Relaxed structures from a DFT study of the I2 stacking fault on (0001) in a random wurtzite Ga0.75Sc0.25N alloy

They can include metastable forms and reference structures, such as a clean host or a free molecule. Learned potentials proposed many of the starting structures, and made any amorphous part.

The alloy (54 Ga, 72 N and 18 Sc atoms), relaxed in r2SCAN:
144
Lattice="9.8221 -5.6708 0 0 11.3416 0 -1.637 -0.9451 15.6966" pbc="T T T"
Sc 8.217 2.815 0.243
Ga 4.92 -2.844 0.264
Ga 8.201 -2.846 0.337
Ga 0.004 0.039 0.33
Ga 6.548 -0.013 0.314
Ga 1.605 2.814 0.313
Sc 4.91 2.827 0.264
Ga 0 5.614 0.285
Sc 3.266 5.702 0.277
Ga 6.586 5.719 0.297
Ga 1.639 8.472 0.261
Ga 3.237 0.016 0.354
N 4.917 -2.996 2.21
N 1.576 8.366 2.209
N 8.276 -2.881 2.344
N 0.019 0.069 2.287
N 3.254 0.119 2.348
N 6.538 0.104 2.301
N 8.092 2.827 2.308
N 1.661 2.879 2.293
N 4.902 2.912 2.34
N 6.564 5.649 2.279
N -0.01 5.656 2.263
N 3.271 5.645 2.36
Sc 3.253 -1.956 2.833
Ga 8.195 -4.775 2.917
Sc 6.526 -1.911 2.886
Ga 1.593 1.031 2.946
Ga 8.206 0.977 2.904
Ga 4.904 1.054 2.906
Ga 0.051 3.807 2.921
Ga 4.924 6.54 2.936
Ga 1.629 6.565 2.931
Ga 3.274 3.793 2.956
Ga 6.529 3.79 2.968
Sc -0.022 9.441 2.972
N 4.9 1.095 4.838
N 8.154 -4.903 4.874
N 3.246 -2.017 4.887
N 1.499 1.031 4.943
N 8.326 1.043 4.851
N 3.292 3.811 4.904
N 6.558 3.774 4.944
N 0.094 3.894 4.887
N 1.68 6.631 4.894
N 4.922 6.554 4.905
N 6.443 -1.934 4.964
N 0.036 9.446 5.048
Sc 8.222 -2.905 5.431
Sc 3.272 -0.006 5.434
Ga 4.842 -2.928 5.536
Sc 6.578 0.09 5.464
Ga 1.67 2.918 5.514
Ga 4.901 2.893 5.537
Ga 3.271 5.668 5.525
Ga 0.062 5.754 5.513
Ga -0.048 -0.028 5.596
Ga 8.206 2.861 5.581
Ga 6.526 5.628 5.568
Ga 1.648 8.466 5.588
N 1.75 2.924 7.449
N 4.786 -2.929 7.479
N 8.203 -2.932 7.483
N 3.419 -0.075 7.509
N 6.575 0.115 7.523
N 4.895 2.847 7.501
N 3.243 5.666 7.492
N 0.012 5.82 7.46
N 1.647 8.515 7.548
N -0.087 -0.052 7.574
N 8.164 2.847 7.559
N 6.491 5.658 7.557
Sc 6.498 -1.904 8.068
Sc 1.709 0.963 8.059
Ga 8.201 0.964 8.143
Sc 0.03 3.833 8.113
Ga 6.506 3.759 8.121
Ga 1.646 6.64 8.146
Ga 4.824 6.6 8.13
Ga -0.001 9.411 8.139
Ga 8.134 -4.749 8.161
Ga 3.276 -1.915 8.172
Ga 4.951 0.977 8.16
Ga 3.312 3.819 8.152
N 8.153 -4.617 10.125
N 8.198 0.761 10.092
N 4.946 0.944 10.129
N 1.786 1.052 10.115
N 6.438 3.708 10.053
N 3.279 3.812 10.13
N 1.618 6.583 10.107
N 4.742 6.696 10.074
N 0.075 9.375 10.1
N 3.287 -1.864 10.159
N 6.516 -1.901 10.158
N 0.041 3.768 10.195
Sc 0.069 0.039 10.655
Ga 3.319 0.041 10.743
Sc 8.148 2.74 10.691
Sc 6.442 5.68 10.668
Ga 1.676 8.457 10.72
Ga 4.905 -2.832 10.766
Ga 8.179 -2.759 10.761
Ga 6.542 -0.048 10.753
Ga 4.871 2.814 10.755
Ga 1.68 2.874 10.796
Ga 0.02 5.632 10.77
Ga 3.232 5.684 10.755
N 5.018 -2.904 12.728
N 8.195 -2.704 12.713
N 0.074 0.04 12.719
N 6.536 -0.02 12.726
N 3.284 0.103 12.699
N 4.895 2.827 12.727
N 6.46 5.603 12.74
N 0.019 5.669 12.73
N 3.274 5.669 12.724
N 1.663 8.409 12.661
N 8.073 2.755 12.775
N 1.657 2.878 12.77
Sc 8.163 -4.687 13.34
Sc 3.309 -1.886 13.345
Ga 4.924 0.948 13.32
Ga 3.304 3.804 13.348
Ga 1.646 6.596 13.33
Ga 6.564 -1.879 13.381
Ga 8.184 0.877 13.352
Ga 1.652 0.988 13.358
Ga 0.005 3.8 13.357
Ga 6.499 3.768 13.378
Ga 4.905 6.586 13.383
Sc -0.011 9.412 13.363
N 4.921 0.839 15.272
N 1.542 0.9 15.334
N -0.062 3.706 15.327
N 3.37 3.849 15.302
N -1.54 6.508 15.304
N 1.652 6.72 15.28
N 4.928 -4.694 15.362
N 8.169 -4.716 15.433
N 6.532 -1.917 15.382
N 6.565 3.878 15.351
N 3.254 -1.881 15.469
N -0.014 9.441 15.471

The alloy (54 Ga, 72 N and 18 Sc atoms), relaxed in r2SCAN:
144
Lattice="9.8221 -5.6708 0 0 11.3416 0 0 1.8903 15.6844" pbc="T T T"
Ga 8.212 -2.788 0.311
Ga 3.275 -0.007 0.26
Ga 6.567 -0.003 0.253
Ga 4.88 2.841 0.316
Ga 8.179 2.807 0.308
Ga 1.659 2.879 0.301
Ga 0.029 5.644 0.319
Ga 3.232 5.642 0.302
Sc 6.526 5.659 0.274
Ga 1.626 8.449 0.306
Sc 4.889 8.545 0.295
Sc 0.006 11.321 0.289
N 3.218 -0.11 2.219
N 6.572 -0.146 2.205
N 8.195 -2.855 2.291
N 1.68 2.911 2.26
N 4.898 2.941 2.315
N 8.169 2.924 2.302
N 0.113 5.61 2.323
N 3.299 5.71 2.285
N 6.535 5.748 2.348
N 9.724 5.66 2.349
N 1.626 8.489 2.281
N 4.905 8.491 2.376
Sc 4.905 0.881 2.844
Ga 6.563 -1.954 2.94
Sc 8.186 0.913 2.887
Ga 0.023 3.724 2.905
Ga 3.245 3.861 2.937
Ga 6.539 3.883 2.899
Ga 1.694 6.636 2.923
Ga 3.262 9.418 2.934
Ga 0.015 9.477 2.915
Sc 1.615 0.948 2.977
Ga 4.907 6.633 2.957
Ga 8.159 6.627 2.982
N 6.53 3.928 4.833
N 9.798 -2.074 4.866
N 6.56 -1.947 4.911
N 4.888 0.82 4.9
N 3.141 3.861 4.938
N 4.927 6.648 4.903
N 1.73 6.726 4.89
N 0.137 9.546 4.862
N 3.315 9.473 4.898
N 8.089 0.892 4.967
N 8.192 6.61 4.957
N 1.675 0.939 5.056
Sc 4.91 2.828 5.448
Sc 0.043 5.592 5.439
Ga 6.483 -0.091 5.548
Sc 8.21 2.92 5.458
Ga 3.309 5.75 5.513
Ga 6.534 5.727 5.536
Ga 4.908 8.506 5.523
Ga 1.699 8.588 5.512
Ga 8.166 -2.876 5.57
Ga 3.287 -0.038 5.598
Ga 1.592 2.805 5.6
Ga 0.022 11.367 5.588
N 3.387 5.759 7.446
N 6.424 -0.093 7.493
N 5.055 2.759 7.521
N 8.209 2.952 7.514
N 0.019 5.57 7.49
N 6.528 5.682 7.499
N 4.879 8.502 7.491
N 1.648 8.657 7.459
N 8.129 -2.845 7.56
N 3.287 0.008 7.562
N 1.549 2.781 7.58
N 9.802 5.684 7.573
Ga 6.459 -1.91 8.136
Sc 8.139 0.937 8.069
Sc 3.344 3.799 8.06
Ga 8.137 6.597 8.122
Sc 1.669 6.672 8.108
Ga 0.012 9.465 8.14
Ga 3.283 9.47 8.15
Ga 9.772 -1.915 8.172
Ga 1.64 0.905 8.152
Ga 4.915 0.922 8.187
Ga 6.59 3.815 8.159
Ga 4.946 6.655 8.151
N 6.375 -1.819 10.081
N 9.792 -1.779 10.139
N 1.724 0.869 10.122
N 6.585 3.787 10.123
N 3.421 3.891 10.109
N 8.059 6.547 10.054
N 4.906 6.647 10.125
N 0.003 9.263 10.087
N 3.251 9.405 10.11
N 4.928 0.977 10.183
N 8.161 0.952 10.157
N 1.675 6.617 10.186
Sc 8.08 -2.832 10.679
Ga 3.322 -0.074 10.723
Ga 6.561 0.001 10.748
Sc 1.715 2.88 10.667
Ga 4.962 2.901 10.745
Sc 9.777 5.572 10.661
Ga 8.17 2.803 10.774
Ga 3.304 5.713 10.785
Ga 6.489 5.651 10.758
Ga 0.001 5.761 10.756
Ga 1.64 8.475 10.783
Ga 4.862 8.509 10.771
N 3.331 -0.154 12.664
N 6.697 -0.077 12.697
N 1.741 2.878 12.736
N 4.934 2.985 12.698
N 9.713 5.57 12.732
N 3.262 5.715 12.745
N 6.495 5.666 12.726
N 0.026 5.826 12.705
N 1.616 8.519 12.745
N 4.907 8.48 12.749
N 8.122 -2.933 12.752
N 8.146 2.841 12.757
Sc 4.972 0.97 13.231
Ga 6.561 -1.918 13.35
Sc 9.819 -1.827 13.314
Sc 1.655 0.87 13.285
Ga 8.133 6.544 13.339
Ga 8.22 0.971 13.365
Ga 9.785 3.737 13.398
Ga 3.314 3.847 13.375
Ga 6.546 3.823 13.386
Ga 4.884 6.605 13.363
Ga 1.648 6.662 13.365
Ga 3.262 9.383 13.365
N 6.622 -1.822 15.307
N 8.211 0.973 15.347
N 4.924 1.054 15.305
N 8.171 6.497 15.293
N 1.628 6.621 15.339
N 4.803 6.563 15.324
N 3.201 9.372 15.329
N 9.804 3.738 15.387
N 3.268 3.785 15.364
N 6.534 3.788 15.382
N 0.023 3.879 15.398
N 1.718 12.194 15.361

The alloy (54 Ga, 72 N and 18 Sc atoms), relaxed in r2SCAN:
144
Lattice="9.8221 -5.6708 0 0 11.3416 0 1.637 -0.9451 15.6921" pbc="T T T"
Ga 8.19 -2.839 0.264
Ga 0.036 0.037 0.328
Ga 3.292 0.049 0.315
Ga 6.516 0.009 0.327
Ga 9.82 -0.034 0.296
Ga 1.678 2.823 0.334
Ga 4.881 2.816 0.297
Sc 8.176 2.813 0.27
Ga 3.276 5.623 0.288
Sc 6.54 5.708 0.287
Sc 1.657 8.469 0.274
Ga 4.907 8.486 0.257
N 8.176 -2.98 2.215
N 4.837 8.378 2.209
N 3.306 0.085 2.271
N 6.537 0.113 2.322
N 9.804 0.085 2.291
N 1.752 2.788 2.339
N 4.938 2.879 2.281
N 8.176 2.909 2.345
N 9.833 5.646 2.305
N 3.264 5.66 2.265
N 1.538 8.487 2.334
N 6.542 5.653 2.369
Sc 6.517 -1.951 2.842
Sc 9.808 -1.925 2.881
Ga 1.654 0.897 2.914
Ga 4.878 1.032 2.937
Ga 8.18 1.046 2.901
Ga 3.335 3.809 2.921
Ga 8.195 6.549 2.942
Ga 1.651 6.636 2.911
Ga 4.899 6.575 2.933
Ga 6.549 3.796 2.953
Ga 9.798 3.787 2.983
Sc 3.243 9.454 2.97
N 8.173 1.092 4.834
N 6.519 -2.014 4.896
N 1.611 0.766 4.873
N 4.778 1.029 4.938
N 6.567 3.811 4.901
N 3.373 3.896 4.887
N 4.953 6.635 4.897
N 8.195 6.558 4.911
N 1.774 6.708 4.858
N 3.309 -1.896 5.048
N 9.72 -1.94 4.96
N 9.832 3.772 4.957
Sc 6.548 -0.006 5.442
Sc 1.68 2.765 5.428
Ga 8.117 -2.925 5.541
Sc 9.849 0.084 5.464
Ga 4.947 2.917 5.512
Ga 8.174 2.89 5.537
Ga 6.544 5.669 5.525
Ga 3.337 5.753 5.515
Ga 3.228 -0.029 5.598
Ga 9.802 5.629 5.569
Ga 1.659 8.529 5.587
Ga 4.92 8.467 5.593
N 5.023 2.925 7.445
N 8.06 -2.928 7.485
N 6.693 -0.077 7.514
N 9.847 0.114 7.523
N 1.656 2.739 7.479
N 8.168 2.845 7.499
N 6.515 5.665 7.493
N 3.285 5.82 7.462
N 4.919 -2.828 7.554
N 3.186 -0.053 7.579
N 9.765 5.66 7.559
N 1.617 8.517 7.572
Sc 9.775 -1.904 8.07
Sc 4.983 0.964 8.055
Sc 3.303 3.833 8.111
Ga 6.585 3.817 8.15
Ga 9.776 3.76 8.123
Ga 1.651 6.63 8.146
Ga 8.096 6.599 8.131
Ga 6.547 -1.916 8.177
Ga 1.585 0.926 8.163
Ga 8.224 0.978 8.163
Ga 4.919 6.638 8.151
Ga 3.276 9.411 8.15
N 8.214 0.949 10.129
N 1.603 1.064 10.127
N 5.062 1.056 10.105
N 9.702 3.711 10.056
N 6.548 3.805 10.123
N 1.645 6.427 10.096
N 4.891 6.576 10.113
N 8.013 6.693 10.074
N 3.359 9.378 10.119
N 6.556 -1.864 10.165
N 9.796 -1.893 10.157
N 3.308 3.771 10.192
Sc 3.346 0.053 10.649
Ga 8.184 -2.827 10.749
Ga 6.59 0.045 10.744
Sc 9.718 5.683 10.668
Sc 1.598 8.411 10.669
Ga 4.953 8.442 10.737
Ga 9.803 -0.042 10.759
Ga 8.136 2.815 10.765
Ga 1.633 2.92 10.775
Ga 4.945 2.875 10.788
Ga 3.289 5.629 10.778
Ga 6.506 5.669 10.752
N 8.304 -2.896 12.697
N 9.777 -0.006 12.733
N 3.37 0.076 12.709
N 6.553 0.106 12.696
N 8.158 2.832 12.745
N 1.65 2.982 12.737
N 6.557 5.635 12.717
N 9.75 5.605 12.739
N 3.281 5.666 12.739
N 1.539 8.423 12.745
N 4.945 8.373 12.69
N 4.911 2.881 12.752
Sc 6.593 -1.892 13.323
Sc 1.631 0.992 13.342
Ga 4.937 6.541 13.343
Ga 1.611 6.551 13.335
Ga 8.176 6.6 13.334
Sc 3.274 9.441 13.311
Ga 9.832 -1.863 13.38
Ga 4.95 1.013 13.368
Ga 8.165 0.963 13.354
Ga 3.288 3.812 13.386
Ga 6.539 3.77 13.368
Ga 9.794 3.756 13.354
N 8.192 -4.617 15.284
N 8.082 0.893 15.32
N 4.912 0.96 15.348
N 6.489 3.712 15.33
N 9.908 3.834 15.32
N 1.638 6.49 15.28
N 5.005 6.522 15.298
N 6.535 -1.895 15.433
N 9.804 -1.886 15.384
N 3.305 -1.807 15.402
N 1.671 0.977 15.441
N 3.27 3.753 15.382

The alloy (54 Ga, 72 N and 18 Sc atoms), relaxed in r2SCAN:
144
Lattice="9.8221 -5.6708 0 0 11.3416 0 0 -1.8903 15.692" pbc="T T T"
Sc 9.809 3.773 0.183
Sc 4.887 6.61 0.173
Ga 8.197 -4.701 0.295
Ga 3.27 -1.83 0.309
Ga 6.583 -1.844 0.262
Ga 4.889 0.912 0.296
Ga 8.19 0.874 0.286
Ga 1.656 0.988 0.339
Ga 3.237 3.749 0.283
Sc 6.502 3.721 0.265
Ga 0.033 3.801 0.301
Ga 1.623 6.57 0.262
N 6.572 -1.774 2.224
N 1.697 6.54 2.215
N 8.158 -4.831 2.265
N 3.247 -1.781 2.278
N 1.601 0.981 2.325
N 4.876 0.973 2.273
N 8.215 0.955 2.26
N 0.096 3.843 2.273
N 3.298 3.751 2.258
N 9.726 3.774 2.271
N 4.939 6.482 2.251
N 6.54 3.716 2.36
Ga 9.791 -5.727 2.898
Sc 4.917 -2.863 2.863
Sc 8.202 -2.839 2.887
Ga 3.23 0.062 2.938
Ga 6.544 0.08 2.853
Ga 4.903 2.828 2.924
Ga 1.678 2.878 2.916
Ga 3.303 5.615 2.892
Ga 6.553 5.583 2.933
Ga 0.057 5.701 2.876
Sc 1.608 8.496 2.949
Ga 8.167 2.813 2.953
N 6.532 0.135 4.803
N 0.128 5.777 4.836
N 9.787 -5.831 4.872
N 4.898 -2.939 4.924
N 3.154 0.071 4.948
N 8.197 2.809 4.938
N 1.715 2.949 4.891
N 4.92 2.864 4.881
N 6.556 5.613 4.91
N 3.323 5.688 4.872
N 8.098 -2.867 4.983
N 1.671 8.498 5.039
Ga 6.491 -3.87 5.549
Sc 4.92 -0.946 5.494
Sc 8.216 -0.842 5.494
Sc 0.038 1.82 5.479
Ga 6.531 1.937 5.521
Ga 3.302 1.971 5.506
Ga 4.908 4.722 5.524
Ga 1.697 4.82 5.499
Ga 1.587 -0.978 5.586
Ga 8.162 4.672 5.558
Ga 3.289 7.524 5.586
Ga 0.025 7.587 5.587
N 3.387 1.984 7.445
N 6.426 -3.877 7.495
N 5.057 -1.015 7.549
N 8.212 -0.82 7.544
N 0.02 1.796 7.514
N 6.529 1.901 7.495
N 4.876 4.72 7.491
N 1.646 4.887 7.453
N 1.546 -1.002 7.572
N 9.801 1.906 7.564
N 8.125 4.707 7.558
N 3.282 7.57 7.554
Sc 8.135 -2.843 8.079
Sc 3.335 0.023 8.057
Ga 8.142 2.809 8.128
Sc 1.672 2.902 8.11
Ga 6.458 5.649 8.135
Ga 3.283 5.693 8.148
Ga 9.769 -5.701 8.163
Ga 4.913 -2.865 8.183
Ga 6.588 0.042 8.178
Ga 4.949 2.876 8.154
Ga 0.02 5.701 8.156
Ga 1.632 8.466 8.151
N 9.79 -5.56 10.123
N 6.579 0.003 10.137
N 3.422 0.107 10.104
N 8.077 2.751 10.068
N 4.915 2.871 10.137
N 0.011 5.503 10.104
N 3.255 5.631 10.114
N 6.372 5.743 10.084
N 1.705 8.428 10.123
N 4.924 -2.809 10.169
N 8.16 -2.84 10.162
N 1.674 2.836 10.187
Sc 1.707 -0.894 10.657
Ga 4.954 -0.898 10.747
Sc 9.783 1.796 10.74
Sc 8.083 4.733 10.665
Ga 3.316 7.502 10.721
Ga 6.55 -3.778 10.756
Ga 8.175 -0.986 10.756
Ga 3.306 1.927 10.775
Ga 6.498 1.864 10.769
Ga 0.002 1.966 10.761
Ga 1.65 4.692 10.779
Ga 4.863 4.737 10.786
N 6.685 -3.85 12.706
N 8.16 -0.96 12.722
N 1.732 -0.865 12.716
N 4.923 -0.834 12.701
N 3.268 1.923 12.728
N 6.511 1.869 12.747
N 0.031 2.021 12.713
N 1.633 4.73 12.738
N 8.113 4.66 12.729
N 3.32 7.444 12.657
N 9.727 1.82 12.849
N 4.899 4.718 12.786
Sc 4.969 -2.838 13.3
Ga 4.882 2.813 13.341
Sc 1.678 8.504 13.322
Sc 9.814 -5.627 13.358
Ga 8.225 -2.82 13.361
Ga 9.791 -0.082 13.379
Ga 6.556 -0.014 13.359
Ga 3.317 0.063 13.375
Ga 8.111 2.827 13.359
Ga 1.658 2.864 13.356
Ga 3.239 5.655 13.366
Ga 6.571 5.656 13.37
N 6.636 -5.591 15.331
N 8.222 -2.861 15.335
N 6.553 -0.157 15.317
N 9.8 -0.147 15.324
N 1.647 2.811 15.323
N 4.797 2.757 15.273
N 8.119 2.934 15.298
N 3.148 5.76 15.327
N 4.917 -2.848 15.386
N 1.715 -2.737 15.391
N 3.283 -0.002 15.357
N 0.023 0.023 15.454

The alloy (54 Ga, 72 N and 18 Sc atoms), relaxed in r2SCAN:
144
Lattice="9.8221 -5.6708 0 0 11.3416 0 1.637 0.9451 15.6917" pbc="T T T"
Ga 8.175 0.898 0.245
Sc 4.885 6.648 0.233
Sc 0.033 9.442 0.216
Ga 8.211 -4.697 0.302
Ga 6.594 -1.921 0.279
Ga 9.818 -1.916 0.296
Ga 4.891 0.947 0.273
Ga 1.648 0.98 0.291
Sc 6.495 3.739 0.259
Ga 3.214 3.77 0.31
Ga 1.628 6.597 0.276
Ga 3.31 9.459 0.301
N 6.585 -2.035 2.234
N 4.865 1.074 2.242
N 8.177 1.061 2.21
N 9.794 -1.977 2.264
N 1.548 0.967 2.251
N 3.215 3.812 2.302
N 9.859 3.795 2.318
N 4.942 6.587 2.326
N 8.183 6.562 2.28
N 1.727 6.662 2.256
N 3.345 9.369 2.25
N 6.501 3.808 2.354
Sc 6.526 -0.032 2.829
Ga 8.194 -2.923 2.911
Sc 3.24 -0.001 2.934
Sc 9.819 0.007 2.886
Ga 1.594 2.792 2.902
Ga 8.182 2.912 2.884
Ga 3.311 5.707 2.922
Ga 6.558 5.672 2.935
Ga 9.808 5.664 2.931
Ga 1.7 8.525 2.89
Ga 4.953 8.451 2.92
Ga 4.846 2.9 2.95
N 8.175 2.96 4.831
N 1.774 8.601 4.848
N 8.192 -2.895 4.892
N 6.528 -0.106 4.895
N 1.599 2.677 4.871
N 6.58 5.708 4.891
N 9.834 5.659 4.923
N 3.35 5.777 4.901
N 4.97 8.528 4.89
N 3.305 -0.003 5.027
N 9.732 -0.029 4.981
N 4.779 2.905 4.954
Ga 8.122 -1.033 5.533
Sc 6.552 1.884 5.487
Sc 9.859 1.988 5.506
Sc 1.669 4.655 5.482
Ga 4.95 4.809 5.501
Ga 8.18 4.771 5.525
Ga 6.553 7.56 5.533
Ga 3.343 7.651 5.505
Ga 9.797 -3.829 5.558
Ga 4.923 -0.975 5.582
Ga 3.217 1.859 5.591
Ga 1.661 10.423 5.576
N 5.029 4.82 7.44
N 8.059 -1.041 7.481
N 4.918 -0.932 7.55
N 6.694 1.82 7.545
N 1.655 4.63 7.518
N 8.171 4.736 7.496
N 6.516 7.556 7.497
N 3.286 7.72 7.458
N 9.762 -3.797 7.559
N 3.18 1.834 7.578
N 9.85 2.01 7.555
N 1.617 10.412 7.556
Ga 8.095 -2.853 8.134
Sc 9.768 -0.012 8.082
Sc 4.974 2.86 8.056
Ga 9.781 5.643 8.126
Sc 3.311 5.734 8.108
Ga 4.921 8.532 8.147
Ga 3.269 -0.042 8.15
Ga 6.549 -0.029 8.178
Ga 1.583 2.806 8.17
Ga 8.225 2.877 8.181
Ga 6.589 5.71 8.153
Ga 1.658 8.537 8.157
N 8.008 -2.76 10.081
N 3.345 -0.083 10.121
N 8.215 2.84 10.143
N 1.605 2.946 10.134
N 5.061 2.947 10.104
N 9.713 5.582 10.064
N 6.552 5.704 10.135
N 1.648 8.338 10.105
N 4.891 8.468 10.112
N 6.562 0.026 10.162
N 9.795 -0.006 10.164
N 3.31 5.669 10.185
Sc 9.716 -3.779 10.656
Ga 4.959 -1.004 10.72
Sc 3.349 1.937 10.65
Ga 6.588 1.934 10.747
Sc 1.598 10.303 10.737
Ga 8.184 -0.942 10.759
Ga 9.812 1.849 10.756
Ga 8.134 4.705 10.775
Ga 1.639 4.807 10.764
Ga 4.942 4.767 10.782
Ga 3.286 7.525 10.776
Ga 6.499 7.57 10.776
N 9.746 -3.865 12.716
N 4.972 -1.063 12.657
N 8.318 -1.021 12.708
N 9.797 1.875 12.723
N 3.379 1.963 12.708
N 6.556 1.996 12.701
N 4.9 4.77 12.741
N 1.663 4.865 12.72
N 3.268 7.563 12.733
N 8.143 4.716 12.759
N 6.535 7.548 12.766
N 1.545 10.326 12.842
Sc 3.324 -0.011 13.318
Sc 6.614 -0.004 13.326
Ga 8.19 2.829 13.34
Sc 1.625 2.872 13.315
Ga 4.882 8.479 13.347
Ga 8.204 -2.869 13.353
Ga 9.853 0.012 13.367
Ga 4.952 2.907 13.368
Ga 3.285 5.706 13.378
Ga 6.512 5.663 13.361
Ga 9.758 5.657 13.377
Ga 1.61 8.429 13.372
N 8.277 -2.798 15.3
N 8.183 2.701 15.285
N 4.913 2.857 15.348
N 6.418 5.63 15.307
N 9.788 5.755 15.329
N 1.618 8.367 15.317
N 4.791 8.573 15.292
N 6.586 -0.013 15.425
N 9.838 -0.031 15.351
N 3.398 0.075 15.387
N 1.654 2.839 15.394
N 3.252 5.657 15.362

The alloy (54 Ga, 72 N and 18 Sc atoms), relaxed in r2SCAN:
144
Lattice="9.8221 -5.6708 0 0 11.3416 0 -1.637 0.9451 15.6896" pbc="T T T"
Sc 6.518 3.746 0.246
Sc 4.874 6.645 0.247
Sc 0.038 9.42 0.185
Ga 8.181 -4.676 0.282
Ga 6.569 -1.908 0.294
Ga 4.907 0.947 0.256
Ga 8.195 0.878 0.282
Ga 1.665 1.023 0.299
Ga -0.013 3.791 0.328
Ga 3.218 3.772 0.293
Ga 1.606 6.573 0.282
Ga 3.293 9.438 0.302
N 4.914 1.073 2.215
N 8.086 6.626 2.24
N 6.531 -1.996 2.262
N 8.268 0.987 2.264
N 1.618 1.079 2.27
N -0.048 3.82 2.311
N 3.233 3.814 2.27
N 6.581 3.796 2.337
N 1.662 6.583 2.256
N 4.912 6.555 2.343
N 3.308 9.294 2.251
N 0.065 9.381 2.27
Sc 3.267 -0.036 2.833
Ga 8.154 -2.887 2.898
Sc 6.544 -0.003 2.883
Ga 1.587 2.908 2.935
Ga 4.893 2.917 2.873
Ga 8.246 2.855 2.901
Ga 0.039 5.711 2.91
Ga 3.274 5.668 2.916
Ga 1.671 8.443 2.906
Ga 4.924 8.416 2.934
Sc -0.025 11.349 2.937
Ga 6.535 5.66 2.959
N 4.877 2.966 4.818
N 8.153 -2.998 4.868
N 3.256 -0.113 4.898
N 1.511 2.91 4.943
N 8.313 2.924 4.86
N 3.29 5.7 4.875
N 6.566 5.654 4.943
N 0.082 5.781 4.886
N 4.923 8.448 4.908
N 1.695 8.514 4.883
N 0.032 -0.006 5.03
N 6.457 -0.031 4.979
Ga 4.849 -1.034 5.541
Sc 8.222 -1.014 5.472
Sc 3.269 1.879 5.488
Sc 6.569 1.991 5.498
Ga 1.67 4.806 5.501
Ga 4.898 4.774 5.521
Ga 0.066 7.648 5.506
Ga 3.278 7.553 5.528
Ga -0.05 1.859 5.588
Ga 8.213 4.747 5.585
Ga 6.529 7.511 5.565
Ga 1.65 10.356 5.576
N 1.754 4.818 7.441
N 4.786 -1.041 7.487
N 8.206 -1.042 7.509
N 1.644 -0.936 7.546
N 3.418 1.819 7.545
N 6.573 2.012 7.549
N 4.896 4.737 7.494
N 3.243 7.553 7.493
N 0.011 7.717 7.459
N -0.089 1.834 7.574
N 8.167 4.74 7.563
N 6.491 7.544 7.564
Sc 6.497 -0.012 8.076
Sc 1.7 2.859 8.062
Ga 6.508 5.643 8.129
Sc 0.037 5.732 8.108
Ga 1.647 8.529 8.145
Ga 4.822 8.487 8.134
Ga 8.135 -2.864 8.167
Ga 3.273 -0.03 8.179
Ga 4.949 2.878 8.179
Ga 8.205 2.865 8.155
Ga 3.315 5.709 8.153
Ga -0.003 11.3 8.15
N 8.155 -2.724 10.129
N 8.195 2.668 10.103
N 4.942 2.841 10.141
N 1.787 2.945 10.111
N 6.443 5.582 10.069
N 3.28 5.703 10.134
N 1.616 8.468 10.109
N 4.735 8.58 10.081
N 0.071 11.262 10.123
N 3.286 0.026 10.163
N 6.522 -0.006 10.158
N 0.035 5.667 10.184
Sc 0.073 1.939 10.658
Ga 3.318 1.934 10.748
Sc 8.15 4.632 10.744
Sc 6.445 7.567 10.659
Ga 1.682 10.337 10.723
Ga 4.91 -0.941 10.753
Ga 8.185 -0.866 10.764
Ga 6.538 1.847 10.752
Ga 4.862 4.704 10.776
Ga 1.669 4.769 10.78
Ga 0.012 7.524 10.772
Ga 3.224 7.57 10.773
N 5.04 -1.015 12.701
N 8.206 -0.809 12.719
N 6.524 1.871 12.717
N 0.1 1.97 12.717
N 3.291 1.997 12.704
N 1.629 4.774 12.737
N 6.473 7.489 12.722
N -0.008 7.558 12.727
N 1.692 10.277 12.661
N 4.875 4.716 12.762
N 3.257 7.549 12.76
N 8.103 4.656 12.856
Sc 8.172 -2.791 13.34
Sc 0.055 0 13.331
Sc 3.336 -0.005 13.323
Ga 4.928 2.827 13.347
Ga 1.602 8.473 13.348
Ga 4.919 8.482 13.347
Ga 6.574 0.011 13.372
Ga 8.157 2.748 13.367
Ga 1.685 2.912 13.358
Ga 0.008 5.703 13.373
Ga 3.242 5.666 13.358
Ga 6.489 5.664 13.372
N 4.975 -2.78 15.29
N 4.936 2.697 15.298
N 8.161 2.675 15.305
N 1.657 2.865 15.329
N 3.154 5.633 15.304
N 6.528 5.771 15.321
N 1.499 8.557 15.294
N 8.197 -2.803 15.428
N 3.29 -0.018 15.423
N 6.549 -0.035 15.357
N 0.124 0.101 15.409
N -0.026 5.648 15.351
